Relaxed surfaces of W7Ti (Im-3m)

Miller indices refer to the conventional cell with roughly a = 6.3 Å. A slab's termination, or an adsorbate's site, needn't be the most stable one. Unless it was free, the lattice is the bulk crystal's, which may come from another functional.

A (110) slab (3 Ti and 21 W atoms), relaxed in r2SCAN with the first 8 atoms held:
24
Lattice="5.478 0 0 -1.826 5.1647 0 0 0 25.9219" pbc="T T F"
Ti 0 0 11.843
W 2.739 0 11.843
W -0.913 2.582 11.843
W 1.826 2.582 11.843
W 0.913 1.291 14.079
W 3.652 1.291 14.079
W 0 3.874 14.079
W 2.739 3.874 14.079
W 0 0 7.447
W 2.739 0 7.437
W -0.913 2.582 7.437
Ti 1.826 2.582 7.355
W 0.91 1.288 9.595
W 3.639 1.301 9.594
W 0.013 3.864 9.594
W 2.742 3.877 9.595
W 0 0 16.332
W 2.739 0 16.331
W -0.913 2.582 16.331
Ti 1.826 2.582 16.314
W 0.904 1.279 18.513
W 3.638 1.301 18.482
W 0.014 3.863 18.482
W 2.748 3.886 18.513

A (211) slab (4 Ti and 28 W atoms), relaxed in r2SCAN with the first 16 atoms held:
32
Lattice="5.478 0 0 0 8.9455 0 0 0 23.7782" pbc="T T F"
W 0.913 2.236 9.952
W 3.652 2.236 9.952
W 0.913 6.709 9.952
W 3.652 6.709 9.952
Ti 1.826 0 11.244
W 4.565 0 11.244
W 1.826 4.473 11.244
W 4.565 4.473 11.244
W 0 2.236 12.535
W 2.739 2.236 12.535
W 0 6.709 12.535
W 2.739 6.709 12.535
W 0.913 0 13.826
W 3.652 0 13.826
W 0.913 4.473 13.826
Ti 3.652 4.473 13.826
W 1.712 2.234 7.545
W 4.443 2.186 7.538
W 1.712 6.711 7.545
W 4.443 6.759 7.538
W 2.696 0 8.628
W 2.74 4.473 8.648
Ti 5.463 4.473 8.634
W 5.441 0 8.671
W 1.853 2.229 15.106
W 4.592 2.257 15.127
W 1.853 6.716 15.106
W 4.592 6.688 15.127
W 2.844 0 16.211
W 0.133 4.473 16.236
W 2.813 4.473 16.249
Ti 0.13 0 16.325

A (321) slab (7 Ti and 49 W atoms), relaxed in r2SCAN with the first 24 atoms held:
56
Lattice="5.478 0 0 -1.826 13.6645 0 0 0 25.7286" pbc="T T F"
W 1.826 5.368 10.751
W 4.565 5.368 10.751
W 0.913 12.2 10.751
W 3.652 12.2 10.751
Ti 0 2.928 11.596
W 2.739 2.928 11.596
W -0.913 9.76 11.596
W 1.826 9.76 11.596
W 0.913 0.488 12.442
W 3.652 0.488 12.442
W 0 7.32 12.442
W 2.739 7.32 12.442
W 0.913 4.88 13.287
W 3.652 4.88 13.287
Ti 0 11.712 13.287
W 2.739 11.712 13.287
W 1.826 2.44 14.132
W 4.565 2.44 14.132
W 0.913 9.272 14.132
W 3.652 9.272 14.132
W 0 0 14.977
W 2.739 0 14.977
W -0.913 6.832 14.977
Ti 1.826 6.832 14.977
W -0.093 1.4 7.555
W 2.652 1.462 7.553
W -0.985 8.248 7.56
W 1.722 8.245 7.564
Ti 1.78 12.651 8.191
W 2.663 5.844 8.276
W -0.077 5.859 8.3
W -0.951 12.694 8.29
W 0.936 3.441 9.003
W 3.674 3.44 9.035
W 2.758 10.244 9.042
W 0.009 10.275 9.054
W 1.833 0.975 9.905
W 4.562 0.98 9.897
W 0.909 7.81 9.909
Ti 3.652 7.819 9.921
W 0.009 4.385 15.813
W 2.745 4.385 15.828
W -0.908 11.218 15.807
W 1.844 11.212 15.823
W 0.89 1.933 16.714
Ti 3.634 1.915 16.723
W 2.71 8.745 16.699
W -0.029 8.779 16.683
W 3.722 6.362 17.435
W 0.037 13.161 17.432
W 0.984 6.358 17.464
W 2.793 13.165 17.463
W 1.923 3.975 18.177
W 4.667 4.02 18.181
W 0.99 10.781 18.151
Ti 3.728 10.775 18.243

A (310) slab (6 Ti and 42 W atoms), relaxed in r2SCAN with the first 16 atoms held:
48
Lattice="6.3254 0 0 -3.1627 10.0014 0 0 0 25.7415" pbc="T T F"
W 1.581 2 11.371
W 4.744 2 11.371
W 0 7.001 11.371
W 3.163 7.001 11.371
W 0 0 12.371
Ti 3.163 0 12.371
W -1.581 5.001 12.371
W 1.581 5.001 12.371
W 0 3 13.371
W 3.163 3 13.371
W -1.581 8.001 13.371
W 1.581 8.001 13.371
W 1.581 1 14.371
W 4.744 1 14.371
W 0 6.001 14.371
Ti 3.163 6.001 14.371
W 1.684 0.044 7.554
W 4.642 0.044 7.554
W 3.163 4.851 7.561
W 0 4.959 7.573
W 1.569 3.02 8.345
W 4.756 3.02 8.345
Ti 3.163 8.051 8.255
W 0 8.069 8.403
W -1.583 5.999 9.333
W 1.583 5.999 9.333
W 0 0.996 9.357
W 3.163 1.019 9.392
Ti 0 4 10.388
W 3.163 3.992 10.398
W -1.587 8.984 10.364
W 1.587 8.984 10.364
W 1.583 4.005 15.359
W 4.743 4.005 15.359
W 0 8.997 15.374
W 3.163 9.01 15.35
Ti 0 1.986 16.379
W 3.163 1.989 16.393
W -1.577 6.994 16.411
W 1.577 6.994 16.411
W 0 4.93 17.357
W 3.163 4.955 17.368
W -1.581 9.973 17.368
W 1.581 9.973 17.368
W 1.619 3.071 18.185
W 4.706 3.071 18.185
W 3.163 8.111 18.165
Ti 0 8.039 18.295
